Relaxed structures from a DFT study of an adlayer of CH3C on Al-terminated RuAl(100)

They can include metastable forms and reference structures, such as a clean host or a free molecule. Learned potentials proposed many of the starting structures, and made any amorphous part.

A slab (Al48C20H30Ru36), relaxed in rev-vdW-DF2 with the first 48 atoms held:
134
Lattice="10.7907 0 0 -4.1503 9.9606 0 0 0 25" pbc="T T F"
Al 0 0 6
Al 4.15 0.83 6
Al 8.3 1.66 6
Al 1.66 2.49 6
Al 5.81 3.32 6
Al -0.83 4.15 6
Al 3.32 4.98 6
Al 7.471 5.81 6
Al 0.83 6.64 6
Al 4.98 7.471 6
Al -1.66 8.3 6
Al 2.49 9.131 6
Ru 2.075 0.415 7.496
Ru 6.225 1.245 7.496
Ru -0.415 2.075 7.496
Ru 3.735 2.905 7.496
Ru 7.886 3.735 7.496
Ru 1.245 4.565 7.496
Ru 5.395 5.395 7.496
Ru -1.245 6.225 7.496
Ru 2.905 7.056 7.496
Ru 7.055 7.886 7.496
Ru 0.415 8.716 7.496
Ru 4.565 9.546 7.496
Al 0 0 8.993
Al 4.15 0.83 8.993
Al 8.3 1.66 8.993
Al 1.66 2.49 8.993
Al 5.81 3.32 8.993
Al -0.83 4.15 8.993
Al 3.32 4.98 8.993
Al 7.471 5.81 8.993
Al 0.83 6.64 8.993
Al 4.98 7.471 8.993
Al -1.66 8.3 8.993
Al 2.49 9.131 8.993
Ru 2.075 0.415 10.489
Ru 6.225 1.245 10.489
Ru -0.415 2.075 10.489
Ru 3.735 2.905 10.489
Ru 7.886 3.735 10.489
Ru 1.245 4.565 10.489
Ru 5.395 5.395 10.489
Ru -1.245 6.225 10.489
Ru 2.905 7.056 10.489
Ru 7.055 7.886 10.489
Ru 0.415 8.716 10.489
Ru 4.565 9.546 10.489
Al 4.096 0.864 11.943
Al 8.355 1.626 11.943
Al 5.774 3.307 11.897
Al 3.276 4.96 11.938
Al 5.025 7.491 11.938
Al 2.527 9.144 11.897
Al 1.639 2.524 11.982
Al -0.823 4.149 12.009
Al 7.52 5.828 11.976
Al 0.781 6.623 11.976
Al -1.667 8.301 12.009
Al -4.129 9.927 11.982
Ru 6.226 1.245 13.388
Ru 3.747 2.95 13.423
Ru 7.784 3.643 13.361
Ru 5.427 5.404 13.358
Ru 2.874 7.047 13.358
Ru 0.518 8.808 13.361
Ru 4.554 9.501 13.423
Ru 2.022 0.427 13.613
Ru -0.361 2.063 13.613
Ru 1.178 4.66 13.69
Ru 7.123 7.791 13.69
Ru -1.245 6.225 13.774
Al 1.881 2.619 14.81
Al 3.409 5.071 14.834
Al 4.892 7.38 14.834
Al 6.42 9.832 14.809
Al 4.26 0.805 14.893
Al 8.191 1.686 14.892
Al -1.144 3.959 14.931
Al -1.346 8.492 14.93
Al 5.694 3.28 14.988
Al 7.276 5.408 15.025
Al 1.025 7.043 15.025
Al 2.607 9.171 14.988
C 0.082 5.401 15.426
C -2.571 7.05 15.426
C 5.227 5.21 15.653
C 3.075 7.242 15.653
C 8.488 0.009 15.77
C 1.402 0.802 15.789
C 0.258 1.689 15.789
C 3.963 2.481 15.77
C 7.859 3.6 15.809
C 0.442 8.851 15.809
C -0.05 5.286 16.967
C -2.439 7.165 16.967
H 9.636 2.728 17.102
C 3.521 3.03 17.12
C 5.607 5.73 17.055
C 2.695 6.723 17.055
C 4.781 9.422 17.12
H -1.334 9.724 17.102
C 1.896 0.348 17.156
C -0.235 2.143 17.156
C 7.357 3.086 17.198
H 2.716 5.625 17.191
H 5.589 6.828 17.188
C 0.942 9.364 17.199
H 2.433 2.987 17.332
H 3.789 4.085 17.275
H -0.944 4.748 17.328
H -1.545 7.703 17.328
H 4.514 8.367 17.275
H 5.869 9.466 17.331
H 4.939 0.485 17.368
H 7.509 2.003 17.365
H 6.284 3.265 17.399
H 0.823 4.752 17.371
H 6.609 5.426 17.397
H 1.691 7.024 17.396
H 7.479 7.699 17.371
H 2.016 9.186 17.4
H -2.416 6.189 17.475
H -0.074 6.263 17.476
H 0.52 2.761 17.665
H -3.008 9.691 17.666
H 2.089 1.194 17.826
H -0.428 1.297 17.826
H 4.92 5.335 17.825
H 3.379 7.122 17.826
H 8.456 0.031 17.942
H 3.996 2.461 17.943
H 7.902 3.608 18.009
H 0.399 8.839 18.009

A slab (Al48C20H30Ru36), relaxed in rev-vdW-DF2 with the first 48 atoms held:
134
Lattice="10.7907 0 0 -4.1503 9.9606 0 0 0 25" pbc="T T F"
Al 0 0 6
Al 4.15 0.83 6
Al 8.3 1.66 6
Al 1.66 2.49 6
Al 5.81 3.32 6
Al -0.83 4.15 6
Al 3.32 4.98 6
Al 7.471 5.81 6
Al 0.83 6.64 6
Al 4.98 7.471 6
Al -1.66 8.3 6
Al 2.49 9.131 6
Ru 2.075 0.415 7.496
Ru 6.225 1.245 7.496
Ru -0.415 2.075 7.496
Ru 3.735 2.905 7.496
Ru 7.886 3.735 7.496
Ru 1.245 4.565 7.496
Ru 5.395 5.395 7.496
Ru -1.245 6.225 7.496
Ru 2.905 7.056 7.496
Ru 7.055 7.886 7.496
Ru 0.415 8.716 7.496
Ru 4.565 9.546 7.496
Al 0 0 8.993
Al 4.15 0.83 8.993
Al 8.3 1.66 8.993
Al 1.66 2.49 8.993
Al 5.81 3.32 8.993
Al -0.83 4.15 8.993
Al 3.32 4.98 8.993
Al 7.471 5.81 8.993
Al 0.83 6.64 8.993
Al 4.98 7.471 8.993
Al -1.66 8.3 8.993
Al 2.49 9.131 8.993
Ru 2.075 0.415 10.489
Ru 6.225 1.245 10.489
Ru -0.415 2.075 10.489
Ru 3.735 2.905 10.489
Ru 7.886 3.735 10.489
Ru 1.245 4.565 10.489
Ru 5.395 5.395 10.489
Ru -1.245 6.225 10.489
Ru 2.905 7.056 10.489
Ru 7.055 7.886 10.489
Ru 0.415 8.716 10.489
Ru 4.565 9.546 10.489
Al 5.815 3.274 11.943
Al 3.276 4.966 11.943
Al 7.531 5.831 11.935
Al 4.976 7.535 11.935
Al -0.012 0.029 11.973
Al 4.17 0.786 11.98
Al 8.305 1.667 11.988
Al 1.612 2.492 11.98
Al -0.836 4.142 11.999
Al 0.834 6.647 11.988
Al -1.628 8.3 11.972
Al 2.485 9.121 11.999
Ru 5.404 5.409 13.333
Ru 3.724 2.888 13.407
Ru 7.833 3.816 13.427
Ru 2.999 7.038 13.427
Ru 7.054 7.884 13.389
Ru 6.251 1.241 13.484
Ru 1.231 4.587 13.484
Ru 2.115 0.474 13.575
Ru -1.197 6.217 13.645
Ru 4.538 9.586 13.645
Ru -0.515 2.041 13.654
Ru 0.422 8.611 13.653
Al -1.811 8.351 14.762
Al -4.046 9.84 14.763
Al 4.23 0.912 14.887
Al 1.706 2.594 14.887
Al 5.756 3.431 14.888
Al 3.442 4.973 14.888
Al 7.361 5.826 14.905
Al 5.036 7.376 14.905
Al 8.001 1.899 15.022
Al 1.165 6.456 15.021
Al -0.994 4.105 15.072
Al 2.511 8.962 15.072
C 6.851 7.581 15.747
C 9.043 0.175 15.809
C 6.058 0.779 15.757
C 9.872 1.353 15.848
C 3.99 3.288 15.762
C 7.821 3.81 15.795
C 0.879 4.228 15.756
C -0.826 6.756 15.809
C 2.998 7.025 15.795
C -0.057 7.975 15.847
C 3.508 2.562 17.015
C -3.436 8.335 16.995
H 3.852 1.511 17.126
H 0.512 2.383 17.105
H 2.406 2.474 17.127
H -1.272 5.069 17.139
H -2.339 8.429 17.11
H 3.507 9.074 17.139
H -3.772 9.384 17.111
H 0.362 9.688 17.104
C 6.336 1.325 17.162
C -0.453 1.88 17.198
C 7.194 4.254 17.163
C 1.275 4.694 17.162
C -1.228 6.164 17.151
C 3.648 6.615 17.163
C 0.25 8.605 17.2
C 4.501 9.535 17.151
H 6.152 3.929 17.318
H 7.154 5.342 17.339
H 3.747 5.529 17.319
H 4.668 6.996 17.339
H 7.36 1.686 17.365
H 5.696 2.166 17.443
H 2.297 4.426 17.445
H 1.214 5.778 17.366
H -2.221 6.502 17.454
H 5.194 8.748 17.453
H 9.638 2.631 17.604
H 1.203 8.231 17.614
H 6.163 0.538 17.92
H 3.855 3.083 17.929
H 0.613 4.232 17.919
H 7.012 7.82 17.916
H -0.533 8.412 17.947
H 8.644 0.318 17.955
H -0.347 1.087 17.953
H 7.778 3.827 18.001
H -0.538 6.443 17.955
H 3.03 6.991 18.001

A slab (Al48C20H30Ru36), relaxed in rev-vdW-DF2 with the first 48 atoms held:
134
Lattice="10.7907 0 0 -4.1503 9.9606 0 0 0 25" pbc="T T F"
Al 0 0 6
Al 4.15 0.83 6
Al 8.3 1.66 6
Al 1.66 2.49 6
Al 5.81 3.32 6
Al -0.83 4.15 6
Al 3.32 4.98 6
Al 7.471 5.81 6
Al 0.83 6.64 6
Al 4.98 7.471 6
Al -1.66 8.3 6
Al 2.49 9.131 6
Ru 2.075 0.415 7.496
Ru 6.225 1.245 7.496
Ru -0.415 2.075 7.496
Ru 3.735 2.905 7.496
Ru 7.886 3.735 7.496
Ru 1.245 4.565 7.496
Ru 5.395 5.395 7.496
Ru -1.245 6.225 7.496
Ru 2.905 7.056 7.496
Ru 7.055 7.886 7.496
Ru 0.415 8.716 7.496
Ru 4.565 9.546 7.496
Al 0 0 8.993
Al 4.15 0.83 8.993
Al 8.3 1.66 8.993
Al 1.66 2.49 8.993
Al 5.81 3.32 8.993
Al -0.83 4.15 8.993
Al 3.32 4.98 8.993
Al 7.471 5.81 8.993
Al 0.83 6.64 8.993
Al 4.98 7.471 8.993
Al -1.66 8.3 8.993
Al 2.49 9.131 8.993
Ru 2.075 0.415 10.489
Ru 6.225 1.245 10.489
Ru -0.415 2.075 10.489
Ru 3.735 2.905 10.489
Ru 7.886 3.735 10.489
Ru 1.245 4.565 10.489
Ru 5.395 5.395 10.489
Ru -1.245 6.225 10.489
Ru 2.905 7.056 10.489
Ru 7.055 7.886 10.489
Ru 0.415 8.716 10.489
Ru 4.565 9.546 10.489
Al 4.106 0.789 11.947
Al 0.001 0.036 11.97
Al 8.338 1.69 12.005
Al 1.614 2.48 11.982
Al 5.85 3.352 11.961
Al -0.836 4.092 12.001
Al 3.337 5.02 11.951
Al 7.444 5.765 11.956
Al 0.864 6.675 11.966
Al 4.952 7.428 11.976
Al -1.633 8.363 11.966
Al 2.48 9.089 11.955
Ru 3.724 2.915 13.339
Ru 6.204 1.238 13.396
Ru 1.297 4.605 13.448
Ru -1.242 6.237 13.365
Ru 7.086 7.888 13.361
Ru 4.574 9.48 13.426
Ru 0.441 8.73 13.534
Ru 5.416 5.37 13.582
Ru 2.863 7.036 13.589
Ru 1.992 0.463 13.668
Ru -0.379 2.044 13.675
Ru 7.839 3.757 13.798
Al 4.152 0.901 14.741
Al 5.617 3.15 14.811
Al -0.77 4.276 14.838
Al 7.551 6.029 14.785
Al 8.205 1.536 14.854
Al -1.674 8.249 14.862
Al 2.527 9.169 14.899
Al 6.468 9.685 14.94
Al 1.825 2.734 14.962
Al 3.315 4.922 15.001
Al 5.023 7.465 15.015
Al 0.686 6.626 15.093
C 3.196 6.875 15.698
C 6.906 7.864 15.747
C 1.335 0.856 15.834
C 0.161 1.673 15.763
C 3.677 2.999 15.775
C 0.825 4.776 15.834
C 5.932 5.028 15.814
C 0.078 8.408 15.763
C 7.12 4.239 15.861
C 4.107 9.841 15.88
H 4.265 0.363 16.879
C 0.527 9.291 16.913
C -0.503 2.124 17.04
H 1.615 9.492 17.005
H 9.264 1.745 17.089
H -0.564 3.214 17.056
H 4.226 5.221 17.128
C 5.293 5.456 17.12
C 2.668 7.168 17.09
C 7.55 7.476 17.113
C 1.774 0.427 17.223
C 4.195 2.744 17.218
C 7.742 3.861 17.188
C 1.356 4.461 17.232
H -2.173 7.735 17.237
C 4.674 9.45 17.24
H -1.63 9.601 17.199
H 5.296 2.737 17.343
H 7.784 2.769 17.307
H 8.771 4.243 17.256
H 5.36 6.538 17.278
H 1.603 6.92 17.255
H 7.511 6.4 17.351
H 2.758 8.223 17.37
H 1.465 3.392 17.479
H 2.339 4.894 17.467
H 4.706 8.37 17.451
H 5.696 9.8 17.455
H 3.869 1.796 17.665
H 0.927 0.032 17.8
H 2.168 1.273 17.803
H 3.819 3.513 17.91
H 3.231 6.629 17.874
H 7.011 7.974 17.94
H 0.209 8.897 17.9
H 0.013 1.815 17.958
H 0.657 4.879 17.986
H 5.723 4.969 18
H 4.038 9.9 18.032
H 7.212 4.253 18.065

A slab (Al48C24H36Ru36), relaxed in rev-vdW-DF2 with the first 48 atoms held:
144
Lattice="10.7907 0 0 -4.1503 9.9606 0 0 0 25" pbc="T T F"
Al 0 0 6
Al 4.15 0.83 6
Al 8.3 1.66 6
Al 1.66 2.49 6
Al 5.81 3.32 6
Al -0.83 4.15 6
Al 3.32 4.98 6
Al 7.471 5.81 6
Al 0.83 6.64 6
Al 4.98 7.471 6
Al -1.66 8.3 6
Al 2.49 9.131 6
Ru 2.075 0.415 7.496
Ru 6.225 1.245 7.496
Ru -0.415 2.075 7.496
Ru 3.735 2.905 7.496
Ru 7.886 3.735 7.496
Ru 1.245 4.565 7.496
Ru 5.395 5.395 7.496
Ru -1.245 6.225 7.496
Ru 2.905 7.056 7.496
Ru 7.055 7.886 7.496
Ru 0.415 8.716 7.496
Ru 4.565 9.546 7.496
Al 0 0 8.993
Al 4.15 0.83 8.993
Al 8.3 1.66 8.993
Al 1.66 2.49 8.993
Al 5.81 3.32 8.993
Al -0.83 4.15 8.993
Al 3.32 4.98 8.993
Al 7.471 5.81 8.993
Al 0.83 6.64 8.993
Al 4.98 7.471 8.993
Al -1.66 8.3 8.993
Al 2.49 9.131 8.993
Ru 2.075 0.415 10.489
Ru 6.225 1.245 10.489
Ru -0.415 2.075 10.489
Ru 3.735 2.905 10.489
Ru 7.886 3.735 10.489
Ru 1.245 4.565 10.489
Ru 5.395 5.395 10.489
Ru -1.245 6.225 10.489
Ru 2.905 7.056 10.489
Ru 7.055 7.886 10.489
Ru 0.415 8.716 10.489
Ru 4.565 9.546 10.489
Al 0.033 0.016 11.956
Al 4.146 0.803 11.961
Al 8.303 1.696 11.956
Al 1.637 2.476 11.961
Al 5.843 3.336 11.956
Al -0.834 4.123 11.961
Al 3.323 5.017 11.956
Al 7.447 5.796 11.961
Al 0.863 6.657 11.956
Al 4.976 7.444 11.961
Al -1.657 8.337 11.956
Al 2.467 9.117 11.961
Ru 3.776 2.967 13.349
Ru -1.204 6.287 13.349
Ru 4.607 9.608 13.349
Ru 2.069 0.405 13.477
Ru 6.196 1.2 13.55
Ru 7.879 3.725 13.478
Ru 1.216 4.521 13.548
Ru 2.899 7.046 13.476
Ru 7.026 7.841 13.549
Ru -0.388 2.115 13.642
Ru 5.422 5.435 13.641
Ru 0.441 8.755 13.641
Al 3.998 1.012 14.828
Al 1.887 2.419 14.828
Al -0.982 4.331 14.827
Al 7.697 5.739 14.828
Al 4.828 7.652 14.828
Al 2.717 9.059 14.828
Al 8.28 1.576 14.958
Al 5.741 3.269 14.957
Al 3.3 4.897 14.956
Al 0.761 6.589 14.956
Al -1.681 8.217 14.957
Al 6.571 9.91 14.957
C 0.015 2.72 15.739
C 7.602 3.309 15.72
C 5.824 6.038 15.738
C 2.622 6.631 15.717
C 0.843 9.357 15.738
C -2.359 9.951 15.719
C 5.798 0.602 15.784
C 3.766 2.947 15.808
C 0.82 3.925 15.784
C -1.216 6.268 15.807
C 6.629 7.243 15.784
C 4.595 9.588 15.809
H -0.07 1.021 17.04
H 9.27 1.983 17.038
C -0.43 2.053 17.008
H 5.734 4.339 17.042
H 4.286 5.306 17.037
C 5.378 5.372 17.007
H 0.759 7.658 17.04
H -0.692 8.618 17.039
C 0.398 8.69 17.007
C 2.122 0.48 17.115
C 6.207 1.215 17.095
C 7.926 3.801 17.117
C 1.229 4.539 17.094
C 2.949 7.126 17.112
C 7.039 7.856 17.095
H 7.291 1.291 17.177
H 5.856 2.244 17.177
H 2.313 4.614 17.177
H 0.879 5.568 17.177
H -2.667 7.929 17.176
H 6.691 8.885 17.179
H 3.186 0.522 17.363
H 1.747 1.475 17.369
C 3.702 2.86 17.36
H 8.988 3.836 17.372
H 7.558 4.801 17.364
C -1.272 6.175 17.359
H 4.013 7.162 17.364
H 2.581 8.125 17.359
C 4.539 9.499 17.361
H 4.122 1.938 17.769
H 2.688 2.884 17.764
H -0.862 5.246 17.762
H -2.285 6.21 17.769
H 4.952 8.572 17.767
H 3.526 9.533 17.771
H 9.231 0.339 17.882
H -0.107 2.542 17.938
H 7.475 3.139 17.884
H 4.233 3.667 17.883
H 5.701 5.861 17.937
H 2.502 6.464 17.883
H -0.729 6.972 17.883
H 0.722 9.179 17.937
H -2.469 9.772 17.883
H 5.842 0.667 17.975
H 0.864 3.991 17.974
H 6.675 7.308 17.975

A slab (Al48C24H36Ru36), relaxed in rev-vdW-DF2 with the first 48 atoms held:
144
Lattice="10.7907 0 0 -4.1503 9.9606 0 0 0 25" pbc="T T F"
Al 0 0 6
Al 4.15 0.83 6
Al 8.3 1.66 6
Al 1.66 2.49 6
Al 5.81 3.32 6
Al -0.83 4.15 6
Al 3.32 4.98 6
Al 7.471 5.81 6
Al 0.83 6.64 6
Al 4.98 7.471 6
Al -1.66 8.3 6
Al 2.49 9.131 6
Ru 2.075 0.415 7.496
Ru 6.225 1.245 7.496
Ru -0.415 2.075 7.496
Ru 3.735 2.905 7.496
Ru 7.886 3.735 7.496
Ru 1.245 4.565 7.496
Ru 5.395 5.395 7.496
Ru -1.245 6.225 7.496
Ru 2.905 7.056 7.496
Ru 7.055 7.886 7.496
Ru 0.415 8.716 7.496
Ru 4.565 9.546 7.496
Al 0 0 8.993
Al 4.15 0.83 8.993
Al 8.3 1.66 8.993
Al 1.66 2.49 8.993
Al 5.81 3.32 8.993
Al -0.83 4.15 8.993
Al 3.32 4.98 8.993
Al 7.471 5.81 8.993
Al 0.83 6.64 8.993
Al 4.98 7.471 8.993
Al -1.66 8.3 8.993
Al 2.49 9.131 8.993
Ru 2.075 0.415 10.489
Ru 6.225 1.245 10.489
Ru -0.415 2.075 10.489
Ru 3.735 2.905 10.489
Ru 7.886 3.735 10.489
Ru 1.245 4.565 10.489
Ru 5.395 5.395 10.489
Ru -1.245 6.225 10.489
Ru 2.905 7.056 10.489
Ru 7.055 7.886 10.489
Ru 0.415 8.716 10.489
Ru 4.565 9.546 10.489
Al 4.15 0.831 11.9
Al 5.81 3.32 11.9
Al 7.47 5.811 11.9
Al -1.66 8.3 11.9
Al 10.773 0.017 11.95
Al 8.318 1.643 11.95
Al 1.638 2.5 11.951
Al -0.807 4.141 11.951
Al 3.303 4.997 11.95
Al 0.847 6.623 11.951
Al 4.958 7.48 11.95
Al 2.512 9.121 11.95
Ru 3.795 2.865 13.339
Ru 7.825 3.775 13.338
Ru 7.115 7.846 13.34
Ru 0.355 8.755 13.339
Ru 2.085 0.408 13.559
Ru 6.215 1.252 13.559
Ru 5.406 5.389 13.559
Ru -1.255 6.232 13.559
Ru -0.349 2.031 13.681
Ru 1.178 4.61 13.683
Ru 2.971 7.011 13.681
Ru 4.498 9.59 13.681
Al 8.261 1.924 14.758
Al 1.918 2.555 14.758
Al -1.09 4.085 14.76
Al 3.36 4.717 14.758
Al 0.79 6.904 14.759
Al 5.238 7.535 14.757
Al 2.231 9.066 14.759
Al 6.68 9.697 14.758
Al 4.151 0.831 14.975
Al 5.811 3.32 14.975
Al 7.471 5.81 14.975
Al -1.659 8.3 14.975
C 8.016 0.05 15.728
C 0.281 1.609 15.728
C 0.547 5.03 15.728
C 3.603 6.591 15.727
C 1.487 0.808 15.785
C 6.812 0.854 15.783
C 3.934 2.774 15.815
C 7.689 3.866 15.816
C -0.657 5.834 15.786
C 4.808 5.788 15.783
C 7.256 7.753 15.815
C 0.218 8.847 15.816
H 9.351 1.728 17.012
C -0.404 2.063 16.985
H -0.482 3.148 17.024
H 1.314 3.49 17.02
C 1.231 4.575 16.985
H 2.265 4.914 17.017
H 1.887 6.707 17.021
C 2.92 7.047 16.985
H 2.834 8.132 17.015
H 4.636 8.469 17.015
C 4.548 9.554 16.985
H 5.581 9.896 17.021
C 2.099 0.402 17.096
C 6.201 1.262 17.094
C 5.419 5.38 17.094
C -1.268 6.24 17.098
H 3.128 0.758 17.177
H 5.173 0.902 17.176
H 6.134 2.349 17.174
H 5.483 4.293 17.174
H 6.448 5.737 17.176
H -2.295 5.881 17.181
H -1.333 7.327 17.182
H -1.988 9.275 17.18
C 3.648 2.965 17.327
C 7.973 3.676 17.329
C 6.968 7.944 17.327
C 0.503 8.658 17.328
H 2.688 2.567 17.678
H 7.973 2.637 17.679
H 3.647 4.005 17.677
H 8.932 4.074 17.68
H 6.008 7.546 17.676
H 0.503 7.619 17.679
H 6.967 8.984 17.676
H 1.463 9.057 17.678
H 0.061 1.742 17.933
H 0.764 4.89 17.934
H 3.393 6.737 17.932
H 4.075 9.862 17.933
H 1.552 0.769 17.977
H 6.749 0.899 17.975
H 4.4 2.464 17.958
H 7.22 4.178 17.959
H 4.872 5.744 17.976
H -0.719 5.874 17.978
H -3.07 7.442 17.959
H -0.25 9.161 17.959

A slab (Al48C24H36Ru36), relaxed in rev-vdW-DF2 with the first 48 atoms held:
144
Lattice="10.7907 0 0 -4.1503 9.9606 0 0 0 25" pbc="T T F"
Al 0 0 6
Al 4.15 0.83 6
Al 8.3 1.66 6
Al 1.66 2.49 6
Al 5.81 3.32 6
Al -0.83 4.15 6
Al 3.32 4.98 6
Al 7.471 5.81 6
Al 0.83 6.64 6
Al 4.98 7.471 6
Al -1.66 8.3 6
Al 2.49 9.131 6
Ru 2.075 0.415 7.496
Ru 6.225 1.245 7.496
Ru -0.415 2.075 7.496
Ru 3.735 2.905 7.496
Ru 7.886 3.735 7.496
Ru 1.245 4.565 7.496
Ru 5.395 5.395 7.496
Ru -1.245 6.225 7.496
Ru 2.905 7.056 7.496
Ru 7.055 7.886 7.496
Ru 0.415 8.716 7.496
Ru 4.565 9.546 7.496
Al 0 0 8.993
Al 4.15 0.83 8.993
Al 8.3 1.66 8.993
Al 1.66 2.49 8.993
Al 5.81 3.32 8.993
Al -0.83 4.15 8.993
Al 3.32 4.98 8.993
Al 7.471 5.81 8.993
Al 0.83 6.64 8.993
Al 4.98 7.471 8.993
Al -1.66 8.3 8.993
Al 2.49 9.131 8.993
Ru 2.075 0.415 10.489
Ru 6.225 1.245 10.489
Ru -0.415 2.075 10.489
Ru 3.735 2.905 10.489
Ru 7.886 3.735 10.489
Ru 1.245 4.565 10.489
Ru 5.395 5.395 10.489
Ru -1.245 6.225 10.489
Ru 2.905 7.056 10.489
Ru 7.055 7.886 10.489
Ru 0.415 8.716 10.489
Ru 4.565 9.546 10.489
Al 8.28 1.651 11.949
Al 1.691 2.492 11.946
Al -0.861 4.186 11.934
Al 3.302 4.929 11.924
Al 0.772 6.64 11.927
Al 2.528 9.151 11.945
Al 4.17 0.851 11.962
Al 5.815 3.291 11.972
Al 7.471 5.837 11.979
Al 5.009 7.491 11.965
Al -1.69 8.294 11.986
Al -4.125 9.929 11.961
Ru -0.432 2.092 13.327
Ru 1.196 4.614 13.392
Ru 5.32 5.359 13.376
Ru 2.868 6.988 13.36
Ru 0.47 8.71 13.38
Ru 6.293 1.233 13.468
Ru 2.146 0.498 13.589
Ru 3.72 2.872 13.598
Ru 7.904 3.763 13.578
Ru -1.294 6.166 13.607
Ru 4.612 9.524 13.588
Ru 7.01 7.959 13.72
Al 0.04 0.267 14.816
Al 1.479 2.676 14.829
Al 7.166 5.812 14.786
Al -1.545 8.305 14.765
Al 4.444 0.682 14.876
Al -0.674 3.996 14.886
Al 4.798 7.246 14.875
Al 2.49 9.059 14.851
Al 8.301 1.698 14.984
Al 5.8 3.306 14.988
Al 3.267 5.008 14.995
Al 0.927 6.671 14.976
C 2.549 1.063 15.683
C 3.326 2.278 15.738
C 1.357 4.691 15.706
C -1.72 5.653 15.724
C 2.948 7.317 15.672
C 0.183 8.449 15.691
C -0.538 2.074 15.757
C 8.31 4.425 15.781
C 5.236 5.143 15.762
C 6.345 8.397 15.837
C 5.126 9.151 15.756
C 6.377 1.532 15.871
H 1.013 0.268 16.933
C 2.096 0.358 16.923
H -1.662 9.298 16.922
C -1.344 6.348 17.009
H -1.633 7.4 16.989
H 3.418 9.167 17.026
C 4.432 9.568 17.021
H 8.476 0.693 17.088
H 8.235 2.748 17.105
C 3.651 2.911 17.064
C 7.946 3.8 17.094
H 3.215 3.913 17.129
H -0.262 6.378 17.141
C 2.749 6.878 17.114
H 7.249 6.936 17.145
C 0.504 8.861 17.116
H 4.724 3.055 17.181
H 6.868 3.803 17.248
C 0.933 4.489 17.172
C 6.83 7.936 17.2
C -0.304 1.921 17.284
H -0.123 4.239 17.337
C 5.349 5.486 17.264
H 3.035 5.844 17.346
C 6.188 1.346 17.393
H 1.569 8.89 17.365
H 0.124 9.841 17.423
H 4.954 6.467 17.531
H 1.712 6.969 17.467
H 0.712 2.15 17.616
H 10.292 0.911 17.666
H 5.149 1.306 17.729
H 1.489 3.689 17.676
H 6.366 5.471 17.672
H -3.192 8.561 17.653
H 6.64 0.459 17.844
H 1.114 5.37 17.801
H 3.334 7.505 17.815
H 0.05 8.159 17.846
H 2.38 0.822 17.879
H 3.294 2.341 17.934
H -0.946 2.58 17.887
H 4.787 4.777 17.893
H -1.78 5.904 17.915
H 6.024 7.885 17.939
H 4.919 9.237 17.948
H 6.618 2.186 17.959
H 8.413 4.277 17.967
